Relaxed surfaces of LiAlGeSe4 (I-4)

Miller indices refer to the conventional cell with roughly a = 5.9 Å, c = 10.2 Å. A slab's termination, or an adsorbate's site, needn't be the most stable one. Unless it was free, the lattice is the bulk crystal's, which may come from another functional.

A (211) slab (4 Al, 4 Ge, 4 Li and 16 Se atoms), relaxed in r2SCAN with the first 10 atoms held:
28
Lattice="6.545 0 0 -1.6349 10.5615 0 0 0 23.9613" pbc="T T F"
Se 2.045 5.85 10.709
Li 3.818 1.268 10.902
Se 1.391 2.073 11.178
Ge 1.638 8.027 11.547
Se -0.593 8.792 11.769
Al 1.092 4.225 12.192
Se 5.342 4.831 12.532
Se 4.771 1.203 13.29
Li 4.91 7.182 13.483
Se 2.483 7.988 13.759
Se 1.795 3.885 7.649
Se 0.769 0.046 8.041
Se 4.841 6.809 8.235
Li 0.486 5.777 8.62
Se 4.798 2.722 8.834
Ge 0.603 2.23 8.99
Al 3.69 4.849 8.965
Al 4.857 8.896 9.582
Se 2.546 9.454 9.9
Ge 4.423 3.367 14.261
Se 2.172 4.211 14.302
Al 2.19 10.175 14.775
Se 1.568 0.321 15.167
Li 0.85 2.693 15.866
Se -0.809 6.994 15.974
Ge -1.311 9.124 16.062
Se 5.148 3.533 16.383
Se 3.229 9.93 16.896

A (110) slab (8 Al, 8 Ge, 8 Li and 32 Se atoms), relaxed in r2SCAN:
56
Lattice="8.4488 0 0 0 9.9982 0 0 0 30.9576" pbc="T T F"
Se 0.647 3.272 7.561
Se 5.846 7.878 7.707
Se 2.778 0.448 7.97
Ge 2.938 2.828 8.135
Al 0.133 5.027 9.129
Al 4.752 9.549 9.077
Li 0.459 0.839 9.191
Se 6.341 1.377 9.214
Li 4.337 5.084 9.245
Se 2.104 6.414 9.152
Se 6.533 6.284 9.381
Se 8.335 3.838 11.236
Ge 2.174 7.619 11.2
Se 0.224 8.976 11.183
Ge 6.336 2.56 11.257
Se 4.267 8.704 11.258
Se 4.243 3.68 11.386
Se 2.183 6.389 13.236
Al 0.027 0.071 13.311
Se 6.465 1.372 13.296
Li 4.233 0.129 13.38
Al 4.188 5.074 13.353
Se 6.221 6.355 13.417
Se 2.014 1.402 13.461
Li 8.428 5.073 13.465
Se 8.388 8.73 15.299
Se 4.146 3.798 15.384
Ge 6.325 7.57 15.444
Ge 2.124 2.571 15.514
Se 4.303 8.797 15.574
Se 0.061 3.731 15.658
Li 0.021 0.074 17.492
Se 2.228 1.355 17.54
Se 6.435 6.402 17.497
Al 4.26 0.075 17.604
Li 4.216 5.129 17.578
Al 8.422 5.07 17.646
Se 6.266 1.39 17.722
Se 1.984 6.371 17.661
Se 4.206 8.679 19.572
Se 4.181 3.704 19.7
Ge 2.113 7.559 19.701
Se 0.114 8.837 19.722
Ge 6.275 2.62 19.757
Se 8.225 3.977 19.774
Se 1.916 1.285 21.577
Li 4.111 0.085 21.712
Se 2.108 6.376 21.744
Al 8.316 0.028 21.828
Se 6.345 1.415 21.805
Li 7.99 5.838 21.766
Al 3.697 4.55 21.881
Ge 5.511 7.828 22.822
Se 5.671 5.447 22.988
Se 2.603 2.879 23.251
Se 7.802 8.272 23.397

A (211) slab (8 Al, 8 Ge, 8 Li and 32 Se atoms), relaxed in r2SCAN with the first 20 atoms held:
56
Lattice="6.545 0 0 -3.2697 21.123 0 0 0 24.3847" pbc="T T F"
Se 1.524 3.564 10.375
Se -0.111 14.125 10.375
Se -0.682 10.497 11.132
Se -2.317 21.058 11.132
Li 1.092 5.915 11.325
Li -0.543 16.476 11.325
Se 5.209 6.72 11.601
Se 3.575 17.282 11.601
Ge 0.546 2.112 11.97
Ge -1.089 12.674 11.97
Se 4.86 2.878 12.192
Se 3.226 13.439 12.192
Al 4.91 8.872 12.616
Al 3.275 19.433 12.616
Se 2.616 9.478 12.956
Se 0.981 20.04 12.956
Se 2.045 5.85 13.714
Se 0.41 16.411 13.714
Li 3.818 1.268 13.906
Li 2.183 11.829 13.906
Se 2.781 0.352 7.585
Se 3.549 18.906 7.947
Se -0.924 8.602 8.056
Se 4.648 4.832 8.438
Se 2.969 15.144 8.479
Se 2.114 11.441 8.639
Li 0.118 0.368 8.669
Al -0.935 19.582 8.904
Li 4.334 10.494 9.034
Se 0.26 17.59 9.216
Se 4.297 0.978 9.327
Se 2.073 7.395 9.284
Ge 4.434 6.98 9.413
Al 0.96 9.51 9.402
Ge 2.649 17.281 9.44
Al 3.862 3.236 10.042
Al 2.149 13.475 10.02
Se 1.352 2.024 14.184
Se -0.279 12.62 14.167
Ge 1.708 8.002 14.697
Se -0.539 8.857 14.729
Ge 0.079 18.591 14.696
Se -2.195 19.376 14.72
Al -0.542 14.819 15.186
Al 1.296 4.223 15.257
Se 3.747 15.518 15.624
Li 4.771 7.148 16.127
Ge 3.812 3.488 16.199
Li 3.022 17.916 16.331
Se 4.314 1.342 16.391
Se 3.054 11.624 16.365
Se -0.685 4.868 16.459
Ge 2.508 13.742 16.476
Se 2.514 7.993 16.796
Se 0.761 18.73 16.832
Se 0.491 14.509 17.305

A (101) slab (3 Al, 3 Ge, 3 Li and 12 Se atoms), relaxed in r2SCAN with the first 7 atoms held:
21
Lattice="5.9742 0 0 -2.9871 5.8235 0 0 0 28.0216" pbc="T T F"
Se 1.517 0.293 12.158
Al 0 4.291 12.666
Se 4.602 2.416 13.258
Ge 0 0.613 13.948
Se 1.47 4.709 14.514
Li 2.987 2.759 15.231
Se 1.372 0.86 15.863
Se 1.172 4.316 6.957
Se 1.102 0.682 8.34
Al 2.079 2.871 8.588
Ge -0.417 4.668 8.649
Se 4.355 2.593 8.883
Li -0.39 0.81 10.487
Se 1.189 4.379 10.498
Se -1.479 3.04 17.205
Al -0.036 1.258 17.835
Se 1.633 5.155 18.292
Ge 3.066 3.41 19.114
Se 1.495 1.665 19.598
Li -0.161 5.371 20.112
Se -1.752 3.689 21.035

A (100) slab (4 Al, 4 Ge, 4 Li and 16 Se atoms), relaxed in r2SCAN:
28
Lattice="5.9742 0 0 0 9.9982 0 0 0 26.0561" pbc="T T F"
Se 1.759 8.903 6.916
Se 4.443 6.229 7.175
Ge 2.898 7.621 8.343
Li 0.164 9.73 8.6
Al 5.62 5.523 9.028
Se 1.639 6.233 9.919
Se 4.612 3.624 10
Se 4.349 8.609 10.019
Se 1.531 1.288 10.147
Al 3.031 9.952 11.487
Ge 0.037 2.466 11.561
Li 3.004 4.872 11.59
Se 4.462 1.265 12.897
Se 1.626 8.671 12.962
Se 1.361 3.672 13.094
Se 4.5 6.264 13.159
Ge 2.951 7.465 14.495
Li 5.957 9.872 14.466
Al 5.93 4.953 14.569
Se 1.456 6.287 15.909
Se 4.613 3.61 16.037
Se 1.348 1.233 16.137
Se 4.35 8.623 16.056
Al 3.341 0.524 17.028
Li 2.823 4.731 17.456
Ge 0.089 2.622 17.713
Se 4.518 1.23 18.881
Se 1.228 3.904 19.14
